Relaxed structures from a DFT study of interstitial O in amorphous Ga-Zn oxide (Ga:Zn = 1:1)

They can include metastable forms and reference structures, such as a clean host or a free molecule. Learned potentials proposed many of the starting structures, and made any amorphous part.

A periodic cell (Ga36O91Zn36), relaxed in r2SCAN:
163
Lattice="12.6629 0 0 0 12.6629 0 0 0 12.6629" pbc="T T T"
Zn 4.076 6.566 0.012
Ga 1.295 5.159 0.098
O 12.047 12.03 0.072
O 0.951 6.965 0.208
Ga 0.585 10.647 0.335
O 6.588 1.548 0.372
Zn 7.637 12.413 0.424
Zn 2.361 0.483 0.464
O 9.263 0.808 0.527
Ga 3.634 9.934 0.451
O 2.32 11.195 0.543
O 3.57 1.992 0.564
O 7.139 4.5 0.595
Ga 12.291 7.869 1.1
Ga 10.906 0.372 1.18
O 11.907 1.931 1.247
O 8.092 3.624 1.341
O 0.441 4.145 1.434
Ga 6.93 6.284 1.429
O 8.856 6.377 1.418
Ga 9.659 4.695 1.608
Ga 7.719 9.471 1.579
O 0.396 9.45 1.717
O 7.077 11.17 1.75
O 4.163 6.463 2.046
O 6.586 8.093 2.069
O 3.781 9.305 2.134
O 1.446 0.619 2.199
Zn 6.789 2.404 2.201
Ga 3.808 2.221 2.373
O 11.541 6.825 2.362
Ga 0.67 2.354 2.459
O 5.167 3.398 2.511
O 9.344 9.188 2.52
Ga 4.895 8.001 2.797
O 10.517 12.188 2.759
O 4.322 0.476 2.896
O 10.585 4.177 3.038
Zn 12.318 5.155 3.028
Zn 1.906 9.324 2.955
O 2.36 3.049 3.088
Ga 4.662 5.044 3.149
Zn 9.801 7.326 3.057
Zn 6.072 12.166 3.15
O 6.46 5.632 3.156
Ga 2.619 12.598 3.443
Ga 10.163 10.504 3.511
O 7.311 1.096 3.552
Zn 9.112 0.381 3.883
O 2.525 10.841 3.993
O 12.621 2.492 4.194
O 1.406 8.082 4.348
O 8.962 6.334 4.423
Ga 7.56 5.231 4.59
O 4.814 8.222 4.62
O 11.549 10.019 4.605
O 5.977 10.932 4.6
Zn 10.142 3.28 4.708
O 8.104 3.485 4.723
O 3.742 5.235 4.709
O 8.897 11.235 4.664
O 0.661 5.24 4.792
Zn 1.64 3.433 4.878
Zn 4.259 10.195 4.873
O 2.298 0.627 5.114
Zn 2.331 6.517 5.06
Ga 6.993 2.082 5.199
Ga 12.51 8.538 5.16
Zn 12.3 1.019 5.278
O 10.234 1.313 5.314
O 5.285 2.576 5.416
O 11.226 7.253 5.389
Ga 7.489 10.489 5.572
Ga 6.116 7.665 5.846
O 7.72 8.635 5.756
Zn 1.8 11.466 5.788
Zn 3.835 1.405 5.958
Ga 11.995 5.677 6.01
O 6.579 5.877 6.037
Zn 9.278 7.427 5.97
Zn 4.461 4.225 6.207
O 10.798 4.307 6.256
O 0.099 12.181 6.348
O 7.626 0.868 6.462
O 2.679 3.11 6.469
Zn 11.416 10.726 6.485
O 3.245 10.414 6.555
Ga 9.438 0.605 6.857
O 2.49 7.027 6.973
O 12.621 9.171 6.966
O 4.634 0.104 7.114
O 7.165 10.965 7.319
Zn 3.379 8.654 7.389
O 10.003 11.586 7.355
O 5.363 8.157 7.451
Ga 6.366 12.619 7.708
O 8.304 3.794 7.822
Ga 9.835 4.744 7.751
O 12.245 6.142 7.784
O 9.34 6.561 7.753
Zn 6.867 5.046 7.892
O 5.085 4.291 7.997
Zn 0.599 0.142 8.134
O 0.303 2.111 8.134
Ga 1.883 3.027 8.103
Ga 3.744 11.361 8.128
Ga 12.449 7.915 8.291
Zn 6.569 9.519 8.51
O 9.757 1.281 8.597
Ga 2.312 6.327 8.629
O 2.405 12.462 8.78
O 1.661 4.64 8.932
O 6.528 1.284 9.03
Zn 5.189 2.664 8.992
Zn 5.31 6.842 8.981
Zn 8.143 2.325 9.087
O 3.128 9.69 9.063
O 5.38 11.27 9.107
Zn 11.357 2.262 9.218
Zn 10.272 11.901 9.231
Ga 9.388 7.517 9.318
O 3.166 2.53 9.398
O 10.739 4.277 9.382
O 11.061 8.405 9.436
Zn 12.568 5.111 9.608
O 1.022 7.333 9.577
O 8.149 8.804 9.609
O 12.135 12.298 9.577
O 6.916 5.982 9.679
O 3.702 6.268 9.797
O 5.652 8.526 10.047
Ga 2.842 0.887 10.167
Zn 3.455 4.398 10.482
Ga 4.109 9.272 10.509
O 8.287 3.406 10.826
O 10.14 10.807 10.793
Ga 5.622 11.886 10.809
Ga 9.674 4.631 10.896
O 9.411 6.444 10.873
O 5.215 3.447 10.957
Ga 11.357 9.475 10.97
Zn 8.343 10.207 11.011
O 4.464 0.632 11.058
Zn 6.98 7.664 11.108
Ga 12.431 0.374 11.188
O 11.468 1.954 11.171
Zn 6.613 4.774 11.188
Zn 1.459 8.044 11.304
O 7.354 11.828 11.266
O 1.527 0.857 11.424
O 0.212 4.428 11.435
O 0.473 9.763 11.369
O 4.721 10.555 11.782
O 3.295 8.395 12.001
Ga 5.05 2.064 12.155
O 3.023 5.018 12.277
Zn 8.438 2.283 12.359
O 6.054 6.473 12.41
Ga 11.933 3.209 12.517
O 11.056 8.436 12.498
O 8.032 8.882 12.478
O 10.353 4.246 12.601
Zn 9.435 7.484 12.564

A periodic cell (Ga36O91Zn36), relaxed in HSE06:
163
Lattice="12.6629 0 0 0 12.6629 0 0 0 12.6629" pbc="T T T"
Zn 4.076 6.562 0.025
Ga 1.289 5.159 0.1
O 12.052 12.03 0.073
O 0.944 6.962 0.206
Ga 0.58 10.641 0.334
O 6.592 1.551 0.371
Ga 3.621 9.923 0.446
Zn 7.641 12.413 0.419
Zn 2.374 0.473 0.459
O 9.274 0.8 0.511
O 2.312 11.182 0.54
O 3.588 1.982 0.554
O 7.154 4.491 0.613
Ga 12.291 7.866 1.098
Ga 10.908 0.37 1.178
O 11.914 1.923 1.25
O 8.083 3.639 1.335
O 0.442 4.137 1.429
Ga 6.93 6.282 1.43
O 8.855 6.368 1.419
Ga 9.659 4.693 1.608
Ga 7.721 9.466 1.58
O 0.396 9.444 1.71
O 7.087 11.165 1.747
O 4.168 6.464 2.054
O 6.587 8.091 2.067
O 3.777 9.288 2.121
O 1.467 0.62 2.193
Zn 6.781 2.41 2.199
Ga 3.807 2.222 2.36
O 11.541 6.819 2.353
Ga 0.677 2.341 2.46
O 5.158 3.402 2.512
O 9.341 9.191 2.523
Ga 4.9 8.002 2.794
O 10.51 12.184 2.752
O 4.328 0.48 2.878
O 10.574 4.175 3.039
Zn 12.312 5.147 3.023
Zn 1.902 9.322 2.96
O 2.362 3.045 3.074
Zn 9.803 7.323 3.053
Zn 6.082 12.165 3.147
Ga 4.659 5.046 3.152
O 6.456 5.629 3.153
Ga 2.636 12.596 3.432
Ga 10.159 10.506 3.509
O 7.318 1.106 3.552
Zn 9.114 0.375 3.891
O 2.538 10.843 3.981
O 12.641 2.476 4.189
O 8.95 6.347 4.422
O 1.391 8.086 4.356
Ga 7.551 5.246 4.589
O 4.833 8.233 4.613
O 11.54 10.016 4.602
O 5.98 10.949 4.611
Zn 10.114 3.302 4.721
O 8.087 3.5 4.731
O 3.74 5.239 4.708
O 8.895 11.231 4.662
O 0.652 5.237 4.795
Zn 1.645 3.429 4.867
Zn 4.266 10.197 4.875
O 2.323 0.621 5.097
Zn 2.316 6.514 5.071
Ga 6.995 2.084 5.196
Ga 12.497 8.538 5.165
Zn 12.275 1.02 5.281
O 10.226 1.322 5.32
O 5.289 2.568 5.409
O 11.22 7.251 5.385
Ga 7.489 10.498 5.578
O 7.715 8.649 5.77
Zn 1.817 11.477 5.773
Ga 6.117 7.678 5.852
Zn 3.845 1.399 5.959
Ga 11.99 5.682 6.008
O 6.587 5.897 6.037
Zn 9.267 7.423 5.978
Zn 4.454 4.207 6.202
O 10.794 4.318 6.262
O 0.114 12.185 6.346
O 7.632 0.877 6.46
O 2.674 3.101 6.469
Zn 11.428 10.737 6.478
O 3.252 10.423 6.558
Ga 9.437 0.61 6.863
O 2.487 7.035 6.977
O 12.598 9.16 6.969
O 4.64 0.11 7.129
O 7.168 10.979 7.322
Zn 3.377 8.663 7.394
O 10.015 11.6 7.351
O 5.36 8.164 7.453
Ga 6.371 12.627 7.706
O 8.319 3.807 7.834
Ga 9.847 4.754 7.763
O 12.241 6.145 7.777
O 9.347 6.564 7.764
Zn 6.872 5.044 7.888
O 5.099 4.281 7.983
Zn 0.605 0.141 8.14
O 0.31 2.107 8.137
Ga 1.883 3.026 8.102
Ga 3.748 11.363 8.13
Ga 12.432 7.91 8.294
Zn 6.567 9.52 8.507
O 9.763 1.286 8.595
Ga 2.293 6.322 8.621
O 2.416 12.467 8.78
O 1.644 4.639 8.911
O 6.538 1.291 9.018
Zn 5.187 2.666 8.997
Zn 5.298 6.849 8.99
Zn 8.153 2.331 9.087
O 3.127 9.698 9.065
O 5.378 11.263 9.109
Zn 11.366 2.256 9.227
Zn 10.285 11.905 9.23
Ga 9.376 7.512 9.329
O 3.159 2.536 9.401
O 10.743 4.282 9.391
O 11.053 8.388 9.448
Zn 12.569 5.115 9.616
O 1.01 7.328 9.572
O 8.141 8.799 9.612
O 12.137 12.316 9.586
O 6.903 5.986 9.675
O 3.687 6.255 9.774
O 5.641 8.529 10.053
Ga 2.85 0.89 10.164
Zn 3.459 4.401 10.487
Ga 4.103 9.282 10.507
O 8.296 3.409 10.833
O 10.142 10.792 10.779
Ga 5.616 11.874 10.807
Ga 9.681 4.627 10.903
O 9.398 6.434 10.877
O 4.476 0.634 11.043
O 5.217 3.446 10.96
Ga 11.351 9.462 10.973
Zn 8.347 10.199 11.016
Zn 6.964 7.666 11.112
Ga 12.444 0.378 11.197
O 11.493 1.958 11.18
Zn 6.615 4.776 11.187
Zn 1.452 8.04 11.301
O 7.34 11.81 11.273
O 1.542 0.842 11.42
O 0.206 4.433 11.444
O 0.46 9.756 11.374
O 4.7 10.561 11.781
O 3.291 8.396 11.99
Ga 5.06 2.057 12.147
O 3.013 5.025 12.276
Zn 8.438 2.285 12.369
O 6.055 6.467 12.418
Ga 11.939 3.211 12.529
O 11.056 8.428 12.499
O 8.033 8.874 12.483
O 10.354 4.238 12.607
Zn 9.435 7.479 12.566

A periodic cell (Ga36O91Zn36, charge -1, net moment 1 μB), relaxed in r2SCAN:
163
Lattice="12.6629 0 0 0 12.6629 0 0 0 12.6629" pbc="T T T"
Ga 1.272 5.168 0.055
Zn 4.034 6.589 0.063
O 12.053 12.03 0.05
O 0.88 6.951 0.166
Ga 0.616 10.624 0.237
O 2.278 11.304 0.303
O 6.564 1.528 0.443
Zn 7.689 12.455 0.384
Zn 2.29 0.576 0.483
O 9.293 0.866 0.454
O 3.587 2.002 0.711
Ga 3.905 10.653 0.868
Ga 12.282 7.902 1.079
Ga 10.891 0.366 1.153
O 11.943 1.898 1.247
O 7.964 3.731 1.325
O 0.365 4.158 1.358
O 8.848 6.351 1.42
Ga 6.967 6.357 1.528
Ga 9.531 4.57 1.628
Ga 7.784 9.464 1.55
O 0.39 9.492 1.666
O 7.271 11.184 1.741
O 3.656 9.216 1.984
O 4.182 6.51 2.063
O 6.563 8.154 2.054
O 4.316 11.98 2.057
O 1.585 0.705 2.291
Zn 6.801 2.534 2.251
O 11.6 6.902 2.411
Ga 0.642 2.355 2.497
Ga 3.688 2.428 2.494
O 5.129 3.527 2.503
O 9.37 9.15 2.528
O 10.468 12.191 2.733
Ga 4.851 8.098 2.763
Zn 1.896 9.306 2.9
O 10.578 4.211 3.04
Zn 12.304 5.178 2.968
Zn 6.032 12.119 3.027
O 2.212 3.301 3.079
Zn 9.843 7.282 3.075
Ga 4.663 5.146 3.201
O 6.483 5.667 3.185
Ga 2.88 12.513 3.336
O 7.25 1.099 3.549
Ga 10.145 10.507 3.498
O 4.24 1.128 3.734
Zn 9.049 0.363 3.863
O 2.542 10.798 4.007
O 12.575 2.483 4.231
O 1.38 8.105 4.333
O 8.94 6.35 4.439
Ga 7.569 5.221 4.626
O 4.805 8.25 4.603
O 11.546 10.057 4.595
O 5.958 10.972 4.587
Zn 10.177 3.251 4.684
O 8.114 3.477 4.719
O 8.895 11.225 4.682
O 0.608 5.286 4.798
O 3.745 5.301 4.766
Zn 1.561 3.503 4.912
Zn 4.263 10.199 4.934
O 2.266 0.528 5.125
Zn 2.303 6.566 5.078
Ga 12.483 8.557 5.136
Ga 7.01 2.07 5.206
Zn 12.289 0.999 5.308
O 10.218 1.288 5.314
O 11.168 7.301 5.359
Ga 7.452 10.516 5.571
Zn 3.907 1.387 5.699
O 5.389 2.644 5.701
Zn 1.777 11.4 5.742
O 7.673 8.657 5.755
Ga 6.076 7.682 5.858
Ga 11.918 5.712 5.985
O 6.552 5.891 6.041
Zn 9.229 7.465 5.973
O 10.748 4.319 6.241
Zn 4.429 4.272 6.266
O 2.696 3.042 6.399
O 0.108 12.149 6.353
O 7.627 0.844 6.464
Zn 11.383 10.723 6.482
O 3.225 10.416 6.612
Ga 9.428 0.606 6.872
O 2.451 7.093 6.981
O 12.593 9.175 6.956
O 4.583 0.155 7.079
O 7.106 10.974 7.32
O 10.011 11.599 7.388
O 5.329 8.168 7.475
Zn 3.339 8.689 7.521
O 9.23 6.569 7.744
Ga 6.319 12.646 7.701
Ga 9.812 4.771 7.752
O 12.051 6.186 7.766
O 8.27 3.83 7.866
Zn 6.847 5.104 7.906
Ga 1.866 2.976 8.031
Zn 0.593 0.1 8.149
O 0.28 2.056 8.072
O 5.063 4.351 8.051
Ga 3.719 11.402 8.163
Ga 12.393 7.923 8.286
Zn 6.504 9.543 8.546
O 9.733 1.297 8.613
O 1.466 4.634 8.626
Ga 2.254 6.268 8.579
O 2.394 12.508 8.832
O 6.501 1.322 9.015
Zn 5.164 2.683 8.964
Zn 5.212 6.893 9.032
Zn 8.123 2.35 9.12
O 5.367 11.359 9.114
Zn 11.365 2.268 9.207
O 3.174 9.75 9.172
Ga 9.331 7.529 9.305
Zn 10.253 11.93 9.274
O 3.128 2.602 9.405
O 10.704 4.263 9.376
O 11.002 8.422 9.42
O 0.958 7.268 9.544
Zn 12.524 5.136 9.575
O 8.103 8.824 9.584
O 12.125 12.313 9.607
O 6.844 6.046 9.694
O 3.629 6.138 9.742
O 5.607 8.554 10.12
Ga 2.821 0.953 10.203
Zn 3.49 4.36 10.553
Ga 4.061 9.287 10.71
O 9.389 6.435 10.846
O 10.095 10.805 10.806
Ga 5.591 11.899 10.846
O 8.211 3.479 10.878
Ga 9.672 4.621 10.909
O 5.213 3.402 11.021
Ga 11.308 9.465 10.966
Zn 8.293 10.192 11
O 4.42 0.649 11.116
Zn 6.586 4.749 11.112
Zn 6.928 7.621 11.145
Ga 12.427 0.425 11.204
O 11.451 1.992 11.165
O 7.34 11.838 11.246
Zn 1.485 8.011 11.266
O 0.432 9.709 11.303
O 1.489 1.035 11.438
O 0.224 4.423 11.37
O 3.279 8.184 11.916
O 4.773 10.577 11.904
Ga 5.029 2.039 12.256
O 3.024 4.98 12.331
Zn 8.357 2.432 12.533
Ga 11.936 3.234 12.525
O 6.199 6.205 12.508
O 11.008 8.446 12.505
O 8.012 8.822 12.453
O 10.35 4.257 12.611
Zn 9.433 7.426 12.553

A periodic cell (Ga36O91Zn36, charge -1, net moment 1 μB), relaxed in HSE06:
163
Lattice="12.6629 0 0 0 12.6629 0 0 0 12.6629" pbc="T T T"
Ga 1.249 5.179 0.05
Zn 4.021 6.579 0.058
O 12.054 12.041 0.051
O 0.886 6.965 0.181
Ga 0.61 10.635 0.251
O 2.274 11.298 0.349
O 9.298 0.86 0.438
O 6.561 1.531 0.432
Zn 7.689 12.458 0.374
Zn 2.3 0.58 0.45
O 3.604 1.984 0.734
Ga 3.907 10.625 0.858
Ga 12.282 7.908 1.084
Ga 10.885 0.37 1.151
O 11.928 1.903 1.252
O 7.961 3.715 1.339
O 0.347 4.163 1.345
O 8.841 6.342 1.418
Ga 6.962 6.357 1.522
Ga 7.799 9.451 1.548
Ga 9.516 4.566 1.632
O 0.387 9.495 1.67
O 7.299 11.171 1.729
O 3.663 9.203 1.991
O 4.352 11.958 2.031
O 4.21 6.497 2.055
O 6.571 8.15 2.053
Zn 6.777 2.527 2.245
O 1.569 0.692 2.25
O 11.602 6.909 2.412
Ga 0.626 2.335 2.496
Ga 3.65 2.414 2.522
O 5.099 3.493 2.546
O 9.378 9.154 2.531
O 10.46 12.194 2.731
Ga 4.861 8.084 2.76
Zn 1.897 9.287 2.901
O 10.567 4.223 3.038
Zn 12.298 5.177 2.963
Zn 6.067 12.071 3.022
O 2.174 3.302 3.061
Zn 9.841 7.278 3.068
Ga 4.665 5.133 3.204
O 6.486 5.64 3.168
Ga 2.882 12.456 3.217
Ga 10.148 10.513 3.498
O 7.231 1.098 3.554
O 4.087 1.102 3.79
Zn 9.029 0.356 3.866
O 2.559 10.806 3.987
O 12.562 2.472 4.22
O 1.371 8.111 4.346
O 8.928 6.361 4.435
Ga 7.566 5.223 4.618
O 4.832 8.256 4.593
O 11.55 10.064 4.591
O 5.978 10.967 4.6
Zn 10.157 3.278 4.69
O 8.119 3.485 4.718
O 8.895 11.22 4.678
O 0.596 5.283 4.804
O 3.744 5.317 4.756
Zn 1.544 3.485 4.904
Zn 4.282 10.197 4.932
O 2.226 0.609 5.045
Zn 2.281 6.553 5.092
Ga 12.473 8.56 5.141
Ga 7.007 2.085 5.209
Zn 12.211 0.992 5.283
O 10.193 1.295 5.315
O 11.17 7.302 5.375
O 5.403 2.694 5.648
Ga 7.466 10.517 5.587
Zn 1.812 11.415 5.706
Zn 3.914 1.422 5.82
O 7.679 8.664 5.774
Ga 6.088 7.688 5.858
Ga 11.917 5.718 5.994
O 6.568 5.905 6.034
Zn 9.224 7.455 5.981
Zn 4.427 4.274 6.259
O 10.748 4.331 6.252
O 0.164 12.186 6.33
O 2.665 3.081 6.421
O 7.622 0.852 6.464
Zn 11.428 10.75 6.474
O 3.232 10.425 6.6
Ga 9.415 0.61 6.877
O 2.455 7.086 6.993
O 12.589 9.175 6.957
O 4.596 0.124 7.098
O 7.131 10.984 7.332
O 10.045 11.62 7.37
O 5.335 8.174 7.468
Zn 3.348 8.69 7.501
Ga 6.324 12.642 7.711
Ga 9.803 4.761 7.757
O 12.114 6.185 7.765
O 9.268 6.564 7.752
O 8.268 3.823 7.865
Zn 6.835 5.079 7.892
O 0.286 2.082 8.095
Ga 1.861 3.007 8.055
O 5.05 4.357 8.057
Zn 0.604 0.129 8.15
Ga 3.732 11.385 8.168
Ga 12.403 7.928 8.287
Zn 6.518 9.539 8.546
O 9.729 1.299 8.611
Ga 2.252 6.292 8.601
O 1.513 4.641 8.739
O 2.403 12.491 8.824
O 6.499 1.326 9.009
Zn 5.16 2.69 8.974
Zn 5.226 6.895 9.029
Zn 8.123 2.346 9.124
O 5.377 11.343 9.122
Zn 11.359 2.263 9.219
O 3.192 9.739 9.162
Ga 9.341 7.522 9.31
Zn 10.267 11.928 9.262
O 3.132 2.581 9.394
O 10.695 4.266 9.376
O 11.013 8.405 9.428
O 0.972 7.308 9.547
Zn 12.515 5.143 9.579
O 8.117 8.814 9.583
O 12.125 12.346 9.602
O 6.85 6.036 9.683
O 3.639 6.17 9.745
O 5.622 8.551 10.123
Ga 2.833 0.939 10.185
Zn 3.473 4.377 10.532
Ga 4.073 9.273 10.697
O 9.386 6.427 10.847
O 10.106 10.788 10.785
Ga 5.588 11.888 10.847
O 8.209 3.478 10.878
Ga 9.666 4.617 10.909
O 5.192 3.406 11.03
Ga 11.314 9.454 10.968
Zn 8.305 10.181 11.005
O 4.422 0.643 11.116
Zn 6.577 4.744 11.104
Zn 6.939 7.606 11.136
Ga 12.431 0.432 11.207
O 11.471 2 11.177
Zn 1.488 8.028 11.282
O 0.427 9.723 11.321
O 7.33 11.814 11.253
O 1.501 1.013 11.414
O 0.173 4.459 11.385
O 3.288 8.193 11.916
O 4.753 10.574 11.891
Ga 5.022 2.036 12.255
O 2.993 4.985 12.313
Zn 8.357 2.436 12.541
Ga 11.921 3.248 12.538
O 6.207 6.199 12.504
O 11.015 8.436 12.503
O 8.024 8.81 12.456
O 10.32 4.24 12.613
Zn 9.441 7.414 12.553

A periodic cell (Ga36O91Zn36, charge -1, net moment 1 μB), relaxed in HSE06:
163
Lattice="12.6629 0 0 0 12.6629 0 0 0 12.6629" pbc="T T T"
Ga 1.248 5.173 0.072
Zn 4.024 6.575 0.075
O 12.049 12.035 0.057
O 0.865 6.954 0.176
Ga 0.602 10.628 0.252
O 9.303 0.867 0.428
O 6.551 1.524 0.422
O 2.26 11.311 0.377
Zn 7.703 12.458 0.383
Zn 2.233 0.583 0.468
O 3.556 2.001 0.585
Ga 3.895 10.678 0.898
Ga 12.272 7.909 1.085
Ga 10.887 0.375 1.153
O 11.948 1.903 1.246
O 7.966 3.713 1.348
O 0.354 4.163 1.384
O 8.835 6.331 1.428
Ga 6.959 6.342 1.534
Ga 7.781 9.444 1.545
Ga 9.522 4.557 1.649
O 0.391 9.488 1.67
O 7.246 11.155 1.703
O 6.559 8.14 2.05
O 3.681 9.249 2.012
O 4.149 6.532 2.074
O 4.32 11.986 2.14
Zn 6.763 2.53 2.245
O 1.6 0.755 2.287
Ga 3.681 2.48 2.328
O 5.103 3.588 2.358
O 11.572 6.907 2.399
Ga 0.64 2.406 2.492
O 9.358 9.148 2.525
O 10.442 12.169 2.694
Ga 4.859 8.095 2.768
Zn 1.893 9.316 2.912
O 2.258 3.318 3.029
Zn 12.265 5.196 2.983
O 10.558 4.207 3.068
Zn 9.821 7.283 3.083
Zn 6.117 12.086 3.051
Ga 4.626 5.143 3.18
O 6.442 5.672 3.187
O 4.368 1.097 3.429
Ga 2.833 12.536 3.366
O 7.266 1.094 3.518
Ga 10.129 10.512 3.485
Zn 9.088 0.387 3.878
O 2.555 10.803 4.013
O 12.659 2.514 4.244
O 8.897 6.365 4.442
O 1.36 8.14 4.356
Ga 7.529 5.236 4.63
O 4.816 8.248 4.606
O 11.532 10.07 4.578
O 5.973 10.979 4.62
Zn 10.127 3.245 4.721
O 8.032 3.495 4.738
O 3.689 5.271 4.741
O 8.874 11.22 4.653
O 0.596 5.336 4.793
Zn 1.648 3.637 4.857
Zn 4.281 10.195 4.924
O 2.274 0.535 5.073
Zn 2.296 6.607 5.096
Ga 6.959 2.046 5.164
Ga 12.454 8.578 5.151
Zn 0.267 1.024 5.297
O 10.091 1.355 5.274
O 5.248 2.579 5.37
O 11.152 7.311 5.352
Ga 7.47 10.524 5.595
O 7.67 8.668 5.781
Zn 1.826 11.345 5.774
Zn 3.809 1.377 5.926
Ga 6.079 7.698 5.875
Ga 11.903 5.731 5.986
O 6.528 5.909 6.049
Zn 9.216 7.458 5.985
Zn 4.431 4.194 6.202
O 10.73 4.353 6.248
O 2.635 3.06 6.43
Zn 11.386 10.808 6.429
O 0.183 12.133 6.391
O 7.568 0.891 6.486
O 3.29 10.415 6.636
Ga 9.413 0.671 6.836
O 2.462 7.099 6.997
O 12.559 9.191 6.959
O 4.596 0.161 7.191
O 7.128 10.985 7.338
O 9.989 11.653 7.338
O 5.342 8.184 7.494
Zn 3.361 8.688 7.54
Ga 6.347 12.641 7.733
Ga 9.805 4.774 7.765
O 12.108 6.201 7.752
O 9.265 6.576 7.758
O 8.275 3.838 7.894
Zn 6.821 5.072 7.899
O 5.105 4.2 7.958
O 0.298 2.038 8.11
Ga 1.844 3 8.075
Zn 0.591 0.071 8.194
Ga 3.743 11.375 8.213
Ga 12.395 7.938 8.283
O 9.731 1.318 8.593
Ga 2.24 6.275 8.587
Zn 6.521 9.542 8.561
O 1.472 4.639 8.716
O 2.399 12.467 8.853
Zn 5.158 2.622 9.003
O 6.53 1.283 9.07
Zn 8.128 2.347 9.129
Zn 5.221 6.928 9.058
O 5.39 11.294 9.145
Zn 11.354 2.268 9.2
O 3.18 9.73 9.202
Zn 10.232 11.926 9.225
Ga 9.34 7.524 9.318
O 3.113 2.579 9.418
O 10.705 4.285 9.389
O 11.014 8.397 9.441
O 0.962 7.287 9.548
Zn 12.511 5.166 9.603
O 8.105 8.806 9.591
O 12.091 12.301 9.616
O 6.826 6.028 9.678
O 3.652 6.099 9.689
Ga 2.812 0.931 10.203
O 5.615 8.553 10.167
Zn 3.466 4.353 10.555
Ga 4.07 9.284 10.739
O 10.093 10.79 10.767
O 8.211 3.485 10.892
Ga 9.667 4.62 10.919
O 9.367 6.429 10.859
Ga 5.603 11.876 10.855
O 5.206 3.404 10.997
Ga 11.309 9.468 10.966
Zn 8.306 10.169 11.013
O 4.434 0.631 11.071
Zn 6.585 4.745 11.108
Ga 12.394 0.417 11.201
O 11.452 1.996 11.163
Zn 6.941 7.597 11.156
Zn 1.476 8.02 11.28
O 0.427 9.72 11.322
O 7.338 11.8 11.269
O 1.466 0.992 11.413
O 0.19 4.436 11.403
O 3.275 8.169 11.916
O 4.741 10.597 11.934
Ga 5.043 2.019 12.197
O 2.991 4.986 12.325
Zn 8.352 2.438 12.547
Ga 11.914 3.231 12.527
O 6.197 6.188 12.517
O 11.009 8.45 12.504
O 8.021 8.798 12.46
O 10.333 4.248 12.625
Zn 9.446 7.412 12.572
